Relaxed structures from a DFT study of cyclo[C(C)CHCHCHCH] adsorbed on Ir(211)

They can include metastable forms and reference structures, such as a clean host or a free molecule. Learned potentials proposed many of the starting structures, and made any amorphous part.

A slab (C6H4Ir72), relaxed in rev-vdW-DF2 with the first 36 atoms held:
82
Lattice="10.5678 0 0 -2.1136 10.3543 0 0 0 25" pbc="T T F"
Ir 9.511 0.863 6
Ir 7.397 2.589 6
Ir 5.284 4.314 6
Ir 3.17 6.04 6
Ir 1.057 7.766 6
Ir -1.057 9.492 6
Ir 3.523 0 6.788
Ir 1.409 1.726 6.788
Ir -0.705 3.451 6.788
Ir 7.75 5.177 6.788
Ir 5.636 6.903 6.788
Ir 3.523 8.629 6.788
Ir 5.988 0.863 7.575
Ir 3.875 2.589 7.575
Ir 1.761 4.314 7.575
Ir -0.352 6.04 7.575
Ir 8.102 7.766 7.575
Ir 5.988 9.492 7.575
Ir 0 0 8.363
Ir 8.454 1.726 8.363
Ir 6.341 3.451 8.363
Ir 4.227 5.177 8.363
Ir 2.114 6.903 8.363
Ir 0 8.629 8.363
Ir 2.466 0.863 9.151
Ir 0.352 2.589 9.151
Ir 8.806 4.314 9.151
Ir 6.693 6.04 9.151
Ir 4.579 7.766 9.151
Ir 2.466 9.492 9.151
Ir 7.045 0 9.938
Ir 4.932 1.726 9.938
Ir 2.818 3.451 9.938
Ir 0.705 5.177 9.938
Ir -1.409 6.903 9.938
Ir 7.045 8.629 9.938
Ir 9.5 0.844 10.71
Ir 7.392 2.562 10.698
Ir 5.269 4.296 10.723
Ir 3.146 6.029 10.698
Ir 1.04 7.751 10.71
Ir -1.058 9.49 10.697
Ir 1.394 1.706 11.46
Ir 9.85 3.43 11.456
Ir 7.724 5.156 11.467
Ir 5.62 6.873 11.467
Ir 3.504 8.612 11.456
Ir 1.393 10.335 11.46
Ir 8.117 7.785 12.24
Ir 5.977 0.898 12.277
Ir 3.858 2.568 12.283
Ir 1.798 4.31 12.277
Ir -0.342 6.046 12.253
Ir 5.993 9.503 12.253
Ir 8.455 1.74 13.131
Ir 2.128 6.907 13.13
Ir 0.001 8.62 13.135
Ir 8.445 10.353 13.135
Ir 6.364 3.432 13.192
Ir 4.203 5.195 13.194
Ir 2.42 0.807 13.772
Ir 0.335 2.577 13.777
Ir 8.838 4.299 13.788
Ir 4.558 7.794 13.787
Ir 2.458 9.472 13.777
Ir 6.72 6.074 13.905
Ir 0.636 5.133 14.494
Ir 9.129 6.837 14.497
Ir 6.987 8.586 14.497
Ir 4.902 10.278 14.494
Ir 4.893 1.603 14.599
Ir 2.705 3.388 14.6
C 5.559 4.649 14.656
C 5.006 3.973 15.795
C 5.492 2.678 16.304
C 3.64 4.191 16.303
H 6.533 2.49 16.57
H 3.248 5.174 16.567
C 4.316 1.958 16.736
C 3.168 2.897 16.736
H 4.329 1.051 17.34
H 2.278 2.73 17.341

A slab (C6H4Ir72), relaxed in rev-vdW-DF2 with the first 36 atoms held:
82
Lattice="10.5678 0 0 -2.1136 10.3543 0 0 0 25" pbc="T T F"
Ir 9.511 0.863 6
Ir 7.397 2.589 6
Ir 5.284 4.314 6
Ir 3.17 6.04 6
Ir 1.057 7.766 6
Ir -1.057 9.492 6
Ir 3.523 0 6.788
Ir 1.409 1.726 6.788
Ir -0.705 3.451 6.788
Ir 7.75 5.177 6.788
Ir 5.636 6.903 6.788
Ir 3.523 8.629 6.788
Ir 5.988 0.863 7.575
Ir 3.875 2.589 7.575
Ir 1.761 4.314 7.575
Ir -0.352 6.04 7.575
Ir 8.102 7.766 7.575
Ir 5.988 9.492 7.575
Ir 0 0 8.363
Ir 8.454 1.726 8.363
Ir 6.341 3.451 8.363
Ir 4.227 5.177 8.363
Ir 2.114 6.903 8.363
Ir 0 8.629 8.363
Ir 2.466 0.863 9.151
Ir 0.352 2.589 9.151
Ir 8.806 4.314 9.151
Ir 6.693 6.04 9.151
Ir 4.579 7.766 9.151
Ir 2.466 9.492 9.151
Ir 7.045 0 9.938
Ir 4.932 1.726 9.938
Ir 2.818 3.451 9.938
Ir 0.705 5.177 9.938
Ir -1.409 6.903 9.938
Ir 7.045 8.629 9.938
Ir 9.503 0.842 10.713
Ir 7.394 2.56 10.692
Ir 5.267 4.294 10.713
Ir 3.143 6.031 10.692
Ir 1.038 7.754 10.713
Ir -1.06 9.488 10.703
Ir 1.391 1.705 11.459
Ir 9.846 3.428 11.455
Ir 7.721 5.152 11.469
Ir 5.618 6.87 11.469
Ir 3.503 8.607 11.455
Ir 1.393 10.333 11.459
Ir 8.115 7.781 12.246
Ir 5.992 0.888 12.26
Ir 3.865 2.576 12.281
Ir 1.785 4.323 12.26
Ir -0.349 6.051 12.254
Ir 5.998 9.496 12.254
Ir 10.566 -0.001 13.143
Ir 8.461 1.734 13.129
Ir 2.12 6.911 13.129
Ir -0.001 8.626 13.143
Ir 6.372 3.423 13.173
Ir 4.192 5.202 13.173
Ir 2.439 0.831 13.787
Ir 0.352 2.579 13.783
Ir 8.839 4.294 13.787
Ir 4.553 7.794 13.787
Ir 2.457 9.489 13.783
Ir 6.693 6.04 13.917
Ir 0.635 5.129 14.496
Ir 9.111 6.826 14.498
Ir 6.98 8.566 14.497
Ir 4.898 10.277 14.496
Ir 4.895 1.608 14.568
Ir 2.71 3.392 14.567
C 5.501 4.58 14.619
C 4.92 3.87 15.736
C 5.467 2.656 16.361
C 3.622 4.164 16.36
H 6.546 2.525 16.476
H 3.278 5.196 16.473
C 4.503 2.274 17.389
C 3.438 3.144 17.389
H 4.625 1.411 18.042
H 2.568 3.093 18.04

A slab (C6H4Ir72), relaxed in rev-vdW-DF2 with the first 36 atoms held:
82
Lattice="10.5678 0 0 -2.1136 10.3543 0 0 0 25" pbc="T T F"
Ir 9.511 0.863 6
Ir 7.397 2.589 6
Ir 5.284 4.314 6
Ir 3.17 6.04 6
Ir 1.057 7.766 6
Ir -1.057 9.492 6
Ir 3.523 0 6.788
Ir 1.409 1.726 6.788
Ir -0.705 3.451 6.788
Ir 7.75 5.177 6.788
Ir 5.636 6.903 6.788
Ir 3.523 8.629 6.788
Ir 5.988 0.863 7.575
Ir 3.875 2.589 7.575
Ir 1.761 4.314 7.575
Ir -0.352 6.04 7.575
Ir 8.102 7.766 7.575
Ir 5.988 9.492 7.575
Ir 0 0 8.363
Ir 8.454 1.726 8.363
Ir 6.341 3.451 8.363
Ir 4.227 5.177 8.363
Ir 2.114 6.903 8.363
Ir 0 8.629 8.363
Ir 2.466 0.863 9.151
Ir 0.352 2.589 9.151
Ir 8.806 4.314 9.151
Ir 6.693 6.04 9.151
Ir 4.579 7.766 9.151
Ir 2.466 9.492 9.151
Ir 7.045 0 9.938
Ir 4.932 1.726 9.938
Ir 2.818 3.451 9.938
Ir 0.705 5.177 9.938
Ir -1.409 6.903 9.938
Ir 7.045 8.629 9.938
Ir 9.491 0.846 10.707
Ir 7.372 2.576 10.703
Ir 5.273 4.301 10.712
Ir 3.162 6.04 10.707
Ir 1.046 7.752 10.707
Ir -1.064 9.472 10.714
Ir 1.407 1.712 11.463
Ir 9.852 3.42 11.468
Ir 7.727 5.156 11.461
Ir 5.615 6.881 11.456
Ir 3.505 8.615 11.471
Ir 1.384 10.346 11.491
Ir 1.791 4.328 12.235
Ir -0.34 6.054 12.245
Ir 6.008 0.85 12.289
Ir 3.876 2.592 12.257
Ir 8.101 7.772 12.267
Ir 5.991 9.474 12.277
Ir 8.418 1.761 13.05
Ir 0.021 8.603 13.117
Ir 8.423 10.332 13.066
Ir 6.325 3.458 13.156
Ir 4.223 5.182 13.155
Ir 2.116 6.909 13.158
Ir 8.797 4.298 13.775
Ir 6.68 6.031 13.775
Ir 4.544 7.752 13.776
Ir 2.455 9.495 13.798
Ir 0.321 2.649 13.863
Ir 2.417 0.827 13.969
Ir 4.861 1.669 14.51
Ir 2.802 3.433 14.515
Ir 0.65 5.129 14.495
Ir 9.128 6.794 14.488
Ir 7.112 0.031 14.603
Ir 7.032 8.504 14.604
C 0.518 0.913 14.837
C 10.075 0.262 15.641
C 8.696 0.817 15.923
H 8.573 1.89 16.078
C 8.034 9.318 16.307
H -1.6 8.834 16.593
C 5.823 10.152 16.616
C 6.699 8.962 16.733
H 7.155 0.008 17.348
H 6.476 8.117 17.383

A slab (C6H4Ir72), relaxed in rev-vdW-DF2 with the first 36 atoms held:
82
Lattice="10.5678 0 0 -2.1136 10.3543 0 0 0 25" pbc="T T F"
Ir 9.511 0.863 6
Ir 7.397 2.589 6
Ir 5.284 4.314 6
Ir 3.17 6.04 6
Ir 1.057 7.766 6
Ir -1.057 9.492 6
Ir 3.523 0 6.788
Ir 1.409 1.726 6.788
Ir -0.705 3.451 6.788
Ir 7.75 5.177 6.788
Ir 5.636 6.903 6.788
Ir 3.523 8.629 6.788
Ir 5.988 0.863 7.575
Ir 3.875 2.589 7.575
Ir 1.761 4.314 7.575
Ir -0.352 6.04 7.575
Ir 8.102 7.766 7.575
Ir 5.988 9.492 7.575
Ir 0 0 8.363
Ir 8.454 1.726 8.363
Ir 6.341 3.451 8.363
Ir 4.227 5.177 8.363
Ir 2.114 6.903 8.363
Ir 0 8.629 8.363
Ir 2.466 0.863 9.151
Ir 0.352 2.589 9.151
Ir 8.806 4.314 9.151
Ir 6.693 6.04 9.151
Ir 4.579 7.766 9.151
Ir 2.466 9.492 9.151
Ir 7.045 0 9.938
Ir 4.932 1.726 9.938
Ir 2.818 3.451 9.938
Ir 0.705 5.177 9.938
Ir -1.409 6.903 9.938
Ir 7.045 8.629 9.938
Ir 9.5 0.85 10.712
Ir 7.389 2.588 10.707
Ir 5.273 4.3 10.707
Ir 3.163 6.02 10.714
Ir 1.036 7.748 10.707
Ir -1.083 9.479 10.703
Ir 1.386 1.705 11.462
Ir 9.842 3.429 11.457
Ir 7.732 5.163 11.471
Ir 5.611 6.895 11.49
Ir 3.52 8.615 11.463
Ir 1.398 10.323 11.468
Ir 6.018 0.876 12.236
Ir 3.887 2.602 12.245
Ir 1.76 4.321 12.267
Ir -0.35 6.022 12.277
Ir 8.121 7.752 12.289
Ir 5.989 9.495 12.257
Ir -0.037 8.664 13.05
Ir 4.248 5.151 13.117
Ir 2.083 6.881 13.066
Ir 10.552 0.007 13.156
Ir 8.45 1.73 13.155
Ir 6.343 3.458 13.158
Ir 2.456 0.846 13.775
Ir 0.339 2.58 13.775
Ir 8.771 4.301 13.776
Ir 6.682 6.044 13.798
Ir 2.434 9.552 13.864
Ir 4.53 7.729 13.97
Ir 4.877 1.677 14.495
Ir 2.787 3.343 14.488
Ir 6.975 8.572 14.51
Ir 4.915 10.336 14.514
Ir 0.691 5.053 14.605
Ir -1.342 6.934 14.603
C 2.631 7.815 14.838
C 1.619 7.164 15.642
C 0.242 7.721 15.923
H 0.12 8.794 16.079
C 1.691 5.867 16.309
H 2.624 5.381 16.596
C -0.52 6.702 16.617
C 0.355 5.511 16.735
H -1.302 6.915 17.349
H 0.13 4.666 17.383

A slab (C6H4Ir72), relaxed in rev-vdW-DF2 with the first 36 atoms held:
82
Lattice="10.5678 0 0 -2.1136 10.3543 0 0 0 25" pbc="T T F"
Ir 9.511 0.863 6
Ir 7.397 2.589 6
Ir 5.284 4.314 6
Ir 3.17 6.04 6
Ir 1.057 7.766 6
Ir -1.057 9.492 6
Ir 3.523 0 6.788
Ir 1.409 1.726 6.788
Ir -0.705 3.451 6.788
Ir 7.75 5.177 6.788
Ir 5.636 6.903 6.788
Ir 3.523 8.629 6.788
Ir 5.988 0.863 7.575
Ir 3.875 2.589 7.575
Ir 1.761 4.314 7.575
Ir -0.352 6.04 7.575
Ir 8.102 7.766 7.575
Ir 5.988 9.492 7.575
Ir 0 0 8.363
Ir 8.454 1.726 8.363
Ir 6.341 3.451 8.363
Ir 4.227 5.177 8.363
Ir 2.114 6.903 8.363
Ir 0 8.629 8.363
Ir 2.466 0.863 9.151
Ir 0.352 2.589 9.151
Ir 8.806 4.314 9.151
Ir 6.693 6.04 9.151
Ir 4.579 7.766 9.151
Ir 2.466 9.492 9.151
Ir 7.045 0 9.938
Ir 4.932 1.726 9.938
Ir 2.818 3.451 9.938
Ir 0.705 5.177 9.938
Ir -1.409 6.903 9.938
Ir 7.045 8.629 9.938
Ir 9.499 0.849 10.724
Ir 7.384 2.571 10.721
Ir 5.267 4.299 10.72
Ir 3.155 6.02 10.724
Ir 1.045 7.751 10.716
Ir -1.066 9.481 10.713
Ir 3.511 8.604 11.45
Ir 1.402 10.345 11.442
Ir 1.384 1.709 11.461
Ir 9.835 3.434 11.479
Ir 7.734 5.154 11.495
Ir 5.625 6.889 11.462
Ir 8.112 7.78 12.246
Ir 6.003 0.861 12.257
Ir 3.866 2.595 12.256
Ir 1.747 4.342 12.297
Ir -0.342 6.034 12.257
Ir 6.01 9.487 12.269
Ir 8.453 1.72 13.136
Ir 6.331 3.434 13.143
Ir 2.107 6.909 13.138
Ir 0.029 8.658 13.111
Ir 4.205 5.185 13.158
Ir 8.442 10.334 13.162
Ir 2.465 0.84 13.777
Ir 0.366 2.542 13.767
Ir 6.604 5.945 13.818
Ir 4.527 7.768 13.765
Ir 2.46 9.492 13.775
Ir 8.769 4.277 13.874
Ir 4.879 1.657 14.498
Ir 2.79 3.355 14.51
Ir -1.326 6.934 14.482
Ir 4.882 10.276 14.511
Ir 0.668 5.063 14.602
Ir 6.955 8.548 14.598
C 7.412 6.768 15.474
C 8.707 4.557 16.032
C 8.422 6.036 16.232
H 7.985 3.833 16.431
C -0.42 4.414 16.412
C -0.911 6.71 16.63
C 0.146 5.696 16.721
H -0.023 3.471 16.787
H -0.853 7.695 17.091
H 1.067 5.852 17.282
